Relaxed crystal structures

Ba2PbUO6 (Fm-3m), relaxed in r2SCAN:
{"group": "Fm-3m", "cell": {"a": 8.961}, "sites": [["Ba", "8c", 0.25, 0.25, 0.25], ["Pb", "4a", 0, 0, 0], ["U", "4b", 0.5, 0.5, 0.5], ["O", "24e", 0.2686, 0, 0]]}

TlBa2SbO6 (Fm-3m), relaxed in r2SCAN:
{"group": "Fm-3m", "cell": {"a": 8.419}, "sites": [["Ba", "8c", 0.25, 0.25, 0.25], ["Tl", "4a", 0, 0, 0], ["Sb", "4b", 0.5, 0.5, 0.5], ["O", "24e", 0.2642, 0, 0]]}

Ba2PbSnO6 (Fm-3m), relaxed in r2SCAN:
{"group": "Fm-3m", "cell": {"a": 8.42}, "sites": [["Ba", "8c", 0.25, 0.25, 0.25], ["Pb", "4a", 0, 0, 0], ["Sn", "4b", 0.5, 0.5, 0.5], ["O", "24e", 0.2558, 0, 0]]}

Ba2CePtO6 (Fm-3m), relaxed in r2SCAN:
{"group": "Fm-3m", "cell": {"a": 8.437}, "sites": [["Ba", "8c", 0.25, 0.25, 0.25], ["Ce", "4a", 0, 0, 0], ["Pt", "4b", 0.5, 0.5, 0.5], ["O", "24e", 0.2615, 0, 0]]}

Ba2CeTiO6 (Fm-3m), relaxed in r2SCAN:
{"group": "Fm-3m", "cell": {"a": 8.417}, "sites": [["Ba", "8c", 0.25, 0.25, 0.25], ["Ce", "4a", 0, 0, 0], ["Ti", "4b", 0.5, 0.5, 0.5], ["O", "24e", 0.2651, 0, 0]]}

Ba2CePdO6 (Fm-3m), relaxed in r2SCAN:
{"group": "Fm-3m", "cell": {"a": 8.407}, "sites": [["Ba", "8c", 0.25, 0.25, 0.25], ["Ce", "4a", 0, 0, 0], ["Pd", "4b", 0.5, 0.5, 0.5], ["O", "24e", 0.2615, 0, 0]]}

Ba2PbSnO6 (Fm-3m), relaxed in PBEsol:
{"group": "Fm-3m", "cell": {"a": 8.402}, "sites": [["Ba", "8c", 0.25, 0.25, 0.25], ["Pb", "4a", 0, 0, 0], ["Sn", "4b", 0.5, 0.5, 0.5], ["O", "24e", 0.2556, 0, 0]]}
